Relaxed structures from a DFT study of interstitial Ni at the threading screw (c-type) dislocation in GaN (P63mc)

They can include metastable forms and reference structures, such as a clean host or a free molecule. Learned potentials proposed many of the starting structures, and made any amorphous part.

The defect in the dipole's cell (Ga336N336Ni, charge +1, net moment 1 μB), relaxed in r2SCAN:
673
Lattice="17.5781 -19.2567 2.5678 20.6375 19.2567 -2.5087 0 0 10.3674" pbc="T T T"
N 15.399 13.278 -1.381
N 16.973 10.525 -1.337
N 23.312 10.572 -1.306
N 24.897 13.334 -1.29
N 20.141 10.553 -1.243
N 18.551 13.311 -1.177
N 21.723 13.327 -1.155
N 23.297 16.095 -0.983
Ga 13.75 8.686 -0.919
Ga 26.519 8.74 -0.891
N 20.127 16.082 -0.93
Ga 15.354 11.431 -0.794
Ga 15.344 5.943 -0.666
Ga 24.905 6.014 -0.691
Ga 16.943 8.693 -0.686
Ga 23.322 8.739 -0.673
Ga 24.925 11.483 -0.733
Ga 20.134 8.717 -0.602
Ga 18.538 11.454 -0.613
Ga 21.73 11.474 -0.595
Ga 16.943 14.197 -0.553
Ga 18.54 5.96 -0.52
Ga 21.727 5.98 -0.527
Ga 23.324 14.224 -0.504
Ga 23.313 3.245 -0.376
Ga 20.133 14.21 -0.448
Ga 16.951 3.21 -0.34
Ga 20.138 3.224 -0.299
N 4.249 3.24 -0.245
Ga 18.541 16.951 -0.213
Ga 21.716 16.964 -0.211
Ga 12.197 0.462 0.013
Ga 15.381 0.466 -0.02
Ga 18.56 0.468 -0.014
Ga 21.722 0.481 -0.017
N 7.495 3.228 0.058
N 32.805 3.22 0.064
N 9.264 0.388 0.231
Ga 2.636 2.288 0.243
Ga 23.376 -2.273 0.348
Ga 5.83 2.286 0.356
Ga 34.46 2.264 0.438
N 28.287 -3.186 0.49
Ga 13.824 -2.282 0.474
N 9.053 5.944 0.499
N 31.231 5.977 0.498
Ga 26.577 -2.277 0.585
Ni 29.639 0.11 0.735
N 29.557 3.25 0.683
N 10.619 8.695 0.691
N 29.658 8.742 0.74
Ga 24.973 -5.033 0.767
N 8.947 -3.142 0.774
Ga 31.248 2.398 0.833
N 10.74 3.21 0.803
N 7.43 -5.919 0.919
Ga 12.243 -5.018 0.905
Ga 10.634 -2.24 0.934
Ga 9.052 2.383 0.87
Ga 7.394 5.028 0.872
Ga 32.883 5.054 0.884
N 28.052 5.994 0.928
N 12.222 5.939 0.966
N 13.793 8.689 1.036
Ga 10.651 -7.762 1.143
Ga 26.564 -7.8 1.074
Ga 8.984 7.771 1.146
N 26.48 8.747 1.065
Ga 28.152 -5.028 1.184
N 31.435 -3.216 1.185
N 15.394 11.428 1.159
N 24.896 11.505 1.223
N 5.816 -3.16 1.317
N 26.448 3.253 1.312
Ga 29.693 5.075 1.336
N 15.371 5.916 1.291
N 24.881 5.989 1.263
N 16.965 8.682 1.268
N 23.304 8.737 1.28
N 18.551 11.465 1.34
Ga 29.739 -7.811 1.448
Ga 9.064 -4.978 1.362
N 13.8 3.134 1.429
Ga 10.583 5.019 1.387
N 18.549 5.932 1.435
N 21.722 5.955 1.427
N 20.134 8.71 1.351
N 21.721 11.488 1.358
N 16.973 14.224 1.402
Ga 7.478 -7.762 1.498
N 27.914 0.517 1.469
Ga 12.163 7.778 1.533
Ga 28.11 7.831 1.547
N 20.135 14.239 1.506
N 23.306 14.257 1.451
N 34.539 -3.176 1.552
Ga 29.84 -2.294 1.639
N 16.969 3.164 1.616
N 23.313 3.195 1.579
Ga 13.757 10.523 1.648
Ga 31.35 -5.083 1.699
N 7.166 -0.369 1.663
N 20.146 3.181 1.657
Ga 26.521 10.581 1.715
N 18.545 16.995 1.741
N 21.712 17.004 1.744
Ga 5.878 -5.026 1.786
N 4.173 -0.39 1.812
Ga 28.058 2.354 1.831
Ga 26.504 5.109 1.808
Ga 15.347 7.775 1.835
Ga 24.919 7.836 1.842
Ga 7.4 -2.25 1.888
N 1.046 -0.41 1.868
N 33.038 -0.361 1.924
N 36.129 -0.415 1.949
N 15.411 0.393 1.936
N 18.581 0.417 1.941
N 21.755 0.427 1.938
N 24.929 0.42 1.889
Ga 13.751 5.022 1.861
Ga 16.954 10.516 1.895
Ga 23.33 10.571 1.925
Ga 15.377 13.233 1.856
Ga 24.929 13.326 1.939
N 12.25 0.289 1.968
Ga 12.228 2.218 2.046
Ga 18.544 7.787 1.991
Ga 21.734 7.811 1.992
Ga 20.139 10.548 1.988
Ga 16.948 5.038 2.086
Ga 20.14 5.051 2.146
Ga 23.327 5.07 2.062
Ga 18.545 13.283 2.052
Ga 21.734 13.306 2.075
Ga 4.255 -2.278 2.193
N 20.202 -2.329 2.238
Ga 32.949 -2.286 2.201
Ga 24.917 2.327 2.227
N 2.626 2.352 2.199
Ga 23.325 16.059 2.245
N 15.391 -16.031 2.34
N 18.609 -16.023 2.266
N 17.014 -2.338 2.264
N 23.399 -2.329 2.304
N 30.238 -0.428 2.271
Ga 8.808 0.345 2.308
Ga 15.378 2.286 2.306
N 5.809 2.38 2.305
Ga 20.132 16.04 2.299
N 13.835 -2.361 2.425
Ga 18.558 2.298 2.378
Ga 21.739 2.31 2.366
N 34.469 2.354 2.4
N 17.002 -13.289 2.517
N 20.212 -13.286 2.516
N 18.611 -5.073 2.472
N 21.807 -5.069 2.516
N 18.609 -10.549 2.608
N 17.011 -7.812 2.627
N 20.211 -7.81 2.609
N 15.418 -5.08 2.577
N 26.626 -2.34 2.554
Ga 26.547 -0.411 2.637
Ga 2.619 0.464 2.601
Ga 5.725 0.475 2.588
N 13.797 -13.284 2.676
N 23.425 -13.294 2.691
N 15.406 -10.549 2.691
N 21.815 -10.55 2.682
N 23.411 -7.808 2.746
N 25.003 -5.059 2.721
Ga 13.844 -0.46 2.744
Ga 17 -0.455 2.685
Ga 20.169 -0.448 2.677
Ga 23.343 -0.437 2.682
Ga 34.602 0.454 2.745
Ga 37.702 0.457 2.693
Ga 17.02 -16.972 2.826
N 13.813 -7.813 2.796
N 8.967 2.271 2.827
N 31.294 2.467 2.761
N 7.423 5.058 2.825
N 32.867 5.117 2.838
N 25.014 -10.561 2.912
N 12.202 -10.532 2.92
N 12.232 -5.088 2.857
N 10.679 -2.42 2.894
Ga 31.691 0.623 2.903
N 26.597 -7.816 3.029
Ga 18.61 -3.203 2.961
Ga 21.79 -3.196 2.988
Ga 4.209 3.213 2.982
Ga 15.424 -14.222 3.15
Ga 18.611 -14.22 3.072
N 10.61 -7.765 3.1
N 28.188 -5.092 3.138
Ga 15.441 -3.21 3.057
Ga 24.98 -3.172 3.147
Ga 10.72 -0.534 3.102
N 9.031 7.761 3.104
Ga 21.795 -14.222 3.151
Ga 17.018 -11.468 3.246
Ga 20.202 -11.467 3.242
Ga 17.025 -5.96 3.196
Ga 20.203 -5.955 3.17
Ga 15.432 -8.714 3.344
Ga 18.612 -8.712 3.254
Ga 21.793 -8.712 3.317
Ga 23.382 -5.95 3.295
N 9.01 -4.986 3.323
Ga 7.381 3.178 3.272
Ga 32.942 3.269 3.307
N 10.628 4.967 3.348
N 29.642 5.049 3.292
Ga 13.833 -11.456 3.401
Ga 23.382 -11.474 3.4
N 29.784 -7.811 3.404
Ga 13.853 -5.97 3.381
Ga 12.302 -3.237 3.359
Ga 24.967 -8.725 3.531
N 7.433 -7.746 3.455
N 12.205 7.747 3.491
N 28.069 7.808 3.503
Ga 12.24 -8.694 3.575
Ga 26.54 -5.976 3.592
N 31.423 -5.116 3.646
N 29.876 -2.562 3.584
N 13.792 10.52 3.603
Ga 10.652 -11.447 3.694
Ga 10.655 -5.926 3.726
N 5.843 -4.975 3.744
Ga 28.139 -3.275 3.703
Ga 8.98 5.919 3.724
Ga 31.297 5.969 3.725
N 26.487 10.574 3.671
N 7.428 -2.168 3.848
N 27.988 2.284 3.781
N 13.797 4.982 3.818
N 26.464 5.064 3.761
N 15.379 7.759 3.79
N 24.894 7.816 3.795
N 16.968 10.53 3.848
N 15.379 13.292 3.808
Ga 9.064 -8.681 3.904
Ga 28.147 -8.727 3.866
Ga 29.668 3.227 3.903
N 18.555 7.778 3.943
N 21.725 7.798 3.945
Ga 10.572 8.687 3.919
N 20.139 10.554 3.941
N 23.311 10.571 3.879
N 24.894 13.335 3.894
Ga 29.745 -5.986 4.036
Ga 9.08 -3.16 3.979
N 12.242 2.175 3.991
Ga 10.566 3.134 3.995
N 16.968 5.009 4.04
N 23.306 5.043 4.015
Ga 29.703 8.735 3.969
N 18.545 13.313 4.007
N 21.72 13.329 4.03
Ga 7.478 -5.921 4.147
N 32.975 -2.262 4.148
N 4.254 -2.23 4.149
Ga 29.854 -0.705 4.143
N 20.14 5.026 4.099
N 24.876 2.286 4.18
Ga 12.154 5.924 4.194
Ga 28.109 5.989 4.162
N 23.291 16.097 4.202
N 15.383 2.245 4.259
N 18.559 2.263 4.332
N 21.728 2.274 4.32
Ga 13.75 8.688 4.264
Ga 26.519 8.74 4.294
N 20.113 16.086 4.255
Ga 31.404 -3.35 4.421
Ga 15.346 11.438 4.39
Ga 5.898 -3.172 4.543
N 5.851 0.536 4.52
Ga 26.492 3.273 4.531
Ga 15.344 5.944 4.518
Ga 24.913 6.002 4.494
Ga 16.942 8.696 4.498
Ga 23.324 8.736 4.511
Ga 24.923 11.484 4.452
N 16.976 -0.492 4.639
N 20.156 -0.485 4.631
N 23.316 -0.484 4.635
N 26.435 -0.468 4.621
N 2.649 0.503 4.553
N 37.684 0.494 4.647
Ga 20.134 8.717 4.582
Ga 18.536 11.456 4.571
Ga 21.729 11.474 4.589
Ga 16.935 14.199 4.629
N 13.775 -0.509 4.699
N 34.515 0.482 4.701
Ga 13.743 3.196 4.652
Ga 18.54 5.96 4.664
Ga 21.729 5.98 4.657
Ga 20.127 14.212 4.737
Ga 23.321 14.225 4.68
N 17.019 -16.913 4.783
Ga 34.527 -3.237 4.773
N 31.37 0.449 4.813
Ga 28.025 0.541 4.807
Ga 16.952 3.21 4.844
Ga 23.321 3.246 4.807
N 18.597 -3.228 4.916
N 21.799 -3.227 4.945
Ga 7.508 -0.402 4.903
N 4.252 3.24 4.939
Ga 20.141 3.224 4.885
N 18.609 -14.172 5.026
N 15.391 -3.232 5.013
Ga 4.264 -0.448 5.047
Ga 18.518 16.95 4.974
Ga 21.706 16.965 4.974
N 15.413 -14.17 5.105
N 21.803 -14.167 5.104
N 20.209 -5.966 5.124
N 25.004 -3.227 5.109
Ga 1.07 -0.462 5.101
N 10.464 -0.405 5.083
Ga 24.886 0.514 5.095
N 17.008 -11.437 5.199
N 20.209 -11.438 5.195
N 18.609 -8.702 5.207
N 17.004 -5.965 5.15
Ga 32.945 -0.524 5.192
Ga 36.114 -0.481 5.19
Ga 12.198 0.462 5.197
Ga 15.383 0.466 5.164
Ga 18.565 0.469 5.169
Ga 21.736 0.481 5.162
N 7.497 3.228 5.242
N 15.406 -8.698 5.297
N 21.812 -8.708 5.27
N 13.795 -5.959 5.337
N 23.413 -5.97 5.251
N 12.165 -3.203 5.322
N 32.839 3.229 5.256
N 23.409 -11.454 5.354
N 13.811 -11.425 5.355
N 9.264 0.388 5.416
Ga 2.64 2.289 5.427
Ga 18.617 -16.044 5.495
N 12.199 -8.693 5.531
N 25.01 -8.729 5.487
Ga 17.005 -2.284 5.493
Ga 20.189 -2.28 5.466
Ga 23.371 -2.268 5.53
Ga 5.832 2.286 5.54
Ga 15.448 -16.042 5.566
N 26.605 -5.979 5.552
Ga 34.486 2.268 5.622
Ga 17.024 -13.292 5.747
Ga 20.2 -13.293 5.746
N 10.61 -11.449 5.651
N 10.589 -5.929 5.685
Ga 18.608 -5.034 5.702
Ga 21.792 -5.033 5.745
N 28.213 -3.222 5.662
Ga 13.824 -2.282 5.657
Ga 26.545 -2.271 5.747
N 9.053 5.944 5.683
N 31.241 5.971 5.682
Ga 18.611 -10.54 5.839
N 28.196 -8.737 5.824
Ga 20.203 -7.788 5.84
Ga 15.425 -5.035 5.808
Ga 13.855 -13.271 5.909
Ga 23.379 -13.306 5.918
Ga 15.432 -10.533 5.923
Ga 21.794 -10.545 5.911
N 9.02 -8.689 5.86
Ga 17.02 -7.786 5.858
Ga 24.968 -5.032 5.948
Ga 31.293 2.243 5.905
N 29.62 3.206 5.855
N 10.62 8.694 5.875
N 29.659 8.736 5.925
Ga 13.834 -7.783 6.027
Ga 23.385 -7.794 5.975
N 29.787 -5.967 5.994
N 8.946 -3.141 5.958
N 10.741 3.21 5.987
Ga 24.976 -10.565 6.14
Ga 12.243 -10.53 6.148
N 7.429 -5.918 6.103
Ga 12.243 -5.017 6.089
Ga 10.634 -2.24 6.118
Ga 9.053 2.383 6.054
Ga 7.395 5.028 6.056
Ga 32.886 5.037 6.074
N 12.223 5.938 6.15
N 28.073 5.969 6.117
N 13.794 8.689 6.22
N 26.487 8.737 6.249
Ga 10.65 -7.76 6.327
Ga 26.558 -7.806 6.257
Ga 8.985 7.77 6.33
N 15.39 11.436 6.342
Ga 28.128 -5.049 6.365
N 31.381 -3.187 6.351
N 24.898 5.967 6.447
N 24.898 11.501 6.407
Ga 9.063 -4.978 6.546
N 5.813 -3.16 6.502
N 26.488 3.188 6.483
Ga 29.72 5.034 6.512
N 15.373 5.916 6.474
N 16.964 8.684 6.451
N 20.137 8.709 6.535
N 23.31 8.729 6.464
N 18.551 11.465 6.524
N 21.722 11.485 6.542
Ga 29.737 -7.809 6.629
N 13.8 3.134 6.613
Ga 10.584 5.018 6.571
N 18.551 5.932 6.618
N 21.728 5.951 6.611
N 16.973 14.224 6.583
N 23.306 14.256 6.635
Ga 7.477 -7.761 6.683
N 34.514 -3.173 6.731
Ga 29.691 -2.303 6.664
Ga 12.164 7.777 6.717
Ga 28.116 7.814 6.729
N 20.134 14.24 6.69
N 7.163 -0.368 6.848
N 28.201 0.371 6.806
N 16.971 3.163 6.8
N 20.151 3.179 6.841
N 23.329 3.188 6.765
Ga 13.758 10.522 6.832
Ga 31.323 -5.062 6.884
Ga 26.523 10.574 6.898
N 18.536 16.994 6.927
N 21.709 17.004 6.928
Ga 5.876 -5.025 6.97
N 4.165 -0.389 6.997
Ga 28.129 2.324 6.964
Ga 13.752 5.022 7.045
Ga 26.523 5.071 6.977
Ga 15.348 7.775 7.019
Ga 24.927 7.822 7.023
Ga 15.371 13.246 7.035
Ga 7.397 -2.249 7.073
N 1.026 -0.409 7.055
N 36.071 -0.414 7.144
N 15.411 0.393 7.119
N 18.583 0.417 7.124
N 21.761 0.425 7.119
N 24.938 0.417 7.056
Ga 16.953 10.52 7.078
Ga 23.332 10.567 7.108
Ga 24.929 13.323 7.122
N 32.883 -0.397 7.154
N 29.457 -0.326 7.18
N 12.25 0.289 7.152
Ga 12.229 2.218 7.23
Ga 23.333 5.064 7.246
Ga 18.545 7.788 7.174
Ga 21.736 7.808 7.176
Ga 20.14 10.547 7.172
Ga 18.544 13.283 7.236
Ga 16.949 5.038 7.27
Ga 20.143 5.051 7.33
Ga 21.734 13.305 7.258
Ga 4.25 -2.277 7.378
N 17.014 -2.338 7.448
N 20.204 -2.329 7.422
Ga 32.901 -2.325 7.389
Ga 24.933 2.316 7.417
N 2.621 2.352 7.383
Ga 23.323 16.059 7.429
N 15.41 -16.024 7.522
N 18.617 -16.02 7.45
N 23.404 -2.331 7.49
Ga 8.806 0.345 7.493
Ga 15.379 2.285 7.489
Ga 21.745 2.308 7.548
N 5.806 2.381 7.489
Ga 20.128 16.042 7.482
N 13.836 -2.361 7.609
Ga 18.56 2.298 7.562
N 34.447 2.336 7.58
N 17.006 -13.286 7.702
N 20.214 -13.285 7.7
N 18.611 -5.073 7.656
N 21.807 -5.069 7.699
N 26.627 -2.384 7.722
N 18.61 -10.548 7.792
N 17.011 -7.812 7.811
N 20.211 -7.81 7.793
N 15.418 -5.08 7.761
Ga 26.488 -0.474 7.801
Ga 2.607 0.463 7.785
Ga 5.72 0.475 7.772
N 13.8 -13.282 7.865
N 23.426 -13.294 7.875
N 21.815 -10.55 7.865
N 15.407 -10.548 7.876
N 23.41 -7.81 7.929
N 25 -5.067 7.905
Ga 13.844 -0.46 7.927
Ga 17 -0.455 7.868
Ga 20.171 -0.448 7.86
Ga 23.342 -0.439 7.866
Ga 34.498 0.438 7.926
Ga 31.35 0.484 7.949
Ga 37.666 0.454 7.876
N 31.238 2.356 7.907
Ga 17.03 -16.971 8.012
N 13.813 -7.813 7.98
N 12.231 -5.089 8.041
N 8.966 2.271 8.011
N 7.422 5.058 8.009
N 32.846 5.065 8.029
N 25.014 -10.562 8.095
N 12.203 -10.533 8.104
Ga 18.611 -3.203 8.146
N 10.678 -2.42 8.078
N 26.595 -7.822 8.213
Ga 15.441 -3.21 8.241
Ga 21.792 -3.197 8.172
Ga 4.206 3.212 8.166
Ga 15.428 -14.22 8.335
Ga 18.613 -14.219 8.257
Ga 21.796 -14.222 8.335
N 10.61 -7.767 8.284
N 28.185 -5.115 8.324
Ga 24.98 -3.185 8.341
Ga 10.719 -0.534 8.285
N 9.031 7.762 8.288
Ga 17.02 -11.466 8.43
Ga 20.202 -11.466 8.426
Ga 18.613 -8.712 8.438
Ga 17.025 -5.96 8.381
Ga 20.203 -5.955 8.354
Ga 15.431 -8.714 8.528
Ga 21.793 -8.713 8.501
Ga 23.379 -5.954 8.479
N 9.009 -4.987 8.507
Ga 12.302 -3.238 8.543
Ga 7.379 3.178 8.455
Ga 32.878 3.189 8.461
N 10.627 4.967 8.532
N 29.641 5.03 8.474
Ga 13.833 -11.458 8.587
Ga 23.382 -11.475 8.585
N 29.786 -7.815 8.586
N 7.433 -7.749 8.639
Ga 13.852 -5.97 8.565
N 29.872 -2.555 8.613
Ga 24.966 -8.728 8.716
N 12.205 7.746 8.674
N 28.071 7.807 8.685
Ga 12.24 -8.696 8.759
Ga 26.534 -5.986 8.783
N 31.407 -5.09 8.835
N 13.794 10.518 8.788
Ga 10.654 -11.454 8.877
Ga 10.655 -5.927 8.91
N 5.843 -4.976 8.928
Ga 28.145 -3.31 8.882
N 27.939 2.338 8.912
N 26.453 5.08 8.932
Ga 8.98 5.919 8.907
Ga 31.291 5.956 8.906
N 26.488 10.573 8.853
Ga 28.147 -8.73 9.05
N 7.428 -2.169 9.031
N 13.797 4.982 9.002
N 15.379 7.758 8.974
N 24.892 7.821 8.976
Ga 9.064 -8.685 9.088
Ga 29.51 -0.802 9.079
Ga 29.65 3.212 9.091
N 18.556 7.776 9.127
N 21.725 7.797 9.128
Ga 10.572 8.688 9.103
Ga 29.748 -5.997 9.225
Ga 9.08 -3.161 9.163
N 12.241 2.175 9.175
Ga 10.565 3.134 9.179
N 16.968 5.009 9.224
N 23.305 5.042 9.199
Ga 29.704 8.732 9.151
Ga 7.478 -5.924 9.33
N 32.964 -2.28 9.335
N 4.253 -2.23 9.333
N 20.14 5.026 9.282
Ga 28.106 5.989 9.339
N 15.382 2.244 9.443
N 24.874 2.28 9.373
Ga 12.154 5.924 9.377
N 18.557 2.262 9.516
N 21.723 2.272 9.501
Ga 31.365 -3.315 9.608
Ga 5.897 -3.172 9.726
N 26.344 -0.532 9.733
N 2.643 0.503 9.736
N 5.848 0.536 9.704
Ga 26.46 3.321 9.726
N 16.973 -0.493 9.822
N 20.149 -0.487 9.814
N 23.293 -0.489 9.818
N 37.666 0.493 9.828
Ga 13.742 3.196 9.835
N 13.774 -0.51 9.883
N 31.185 0.298 9.937
N 34.466 0.483 9.871
Ga 27.755 0.696 9.936
N 17.007 -16.917 9.968
Ga 34.518 -3.24 9.962
N 18.597 -3.23 10.1
N 21.802 -3.23 10.128
Ga 7.507 -0.402 10.086
N 18.604 -14.175 10.21
N 15.391 -3.233 10.197
Ga 4.26 -0.448 10.229
N 15.405 -14.183 10.29
N 21.801 -14.168 10.288
N 17.003 -5.968 10.334
N 20.209 -5.968 10.308
N 25.022 -3.228 10.303
Ga 1.06 -0.46 10.281
Ga 32.881 -0.517 10.337
N 10.464 -0.405 10.266
Ga 24.85 0.499 10.302
N 17.005 -11.443 10.383
N 20.207 -11.439 10.379
N 18.608 -8.705 10.391
N 23.417 -5.97 10.436
Ga 36.085 -0.475 10.361
N 23.409 -11.453 10.538
N 13.803 -11.444 10.541
N 15.403 -8.705 10.482
N 21.813 -8.708 10.454
N 13.795 -5.961 10.521
N 12.166 -3.204 10.506
Ga 20.19 -2.282 10.65
Ga 15.425 -16.058 10.75
Ga 18.608 -16.048 10.679
N 12.199 -8.698 10.715
N 25.013 -8.725 10.672
N 26.619 -5.969 10.741
Ga 17.005 -2.285 10.677
N 10.609 -11.46 10.834
Ga 17.017 -13.299 10.931
Ga 20.197 -13.295 10.93
N 10.59 -5.93 10.869
Ga 18.608 -5.036 10.886
Ga 21.793 -5.035 10.929
Ga 18.609 -10.543 11.023
N 9.021 -8.692 11.043
N 28.198 -8.737 11.007
Ga 17.018 -7.79 11.042
Ga 20.202 -7.79 11.024
Ga 15.425 -5.036 10.992
Ga 13.837 -13.298 11.087
Ga 23.378 -13.305 11.102
Ga 15.426 -10.543 11.106
Ga 21.793 -10.546 11.095
Ga 13.833 -7.786 11.21
Ga 23.387 -7.794 11.159
N 29.8 -5.971 11.181
Ga 24.977 -10.563 11.324
Ga 12.24 -10.537 11.331
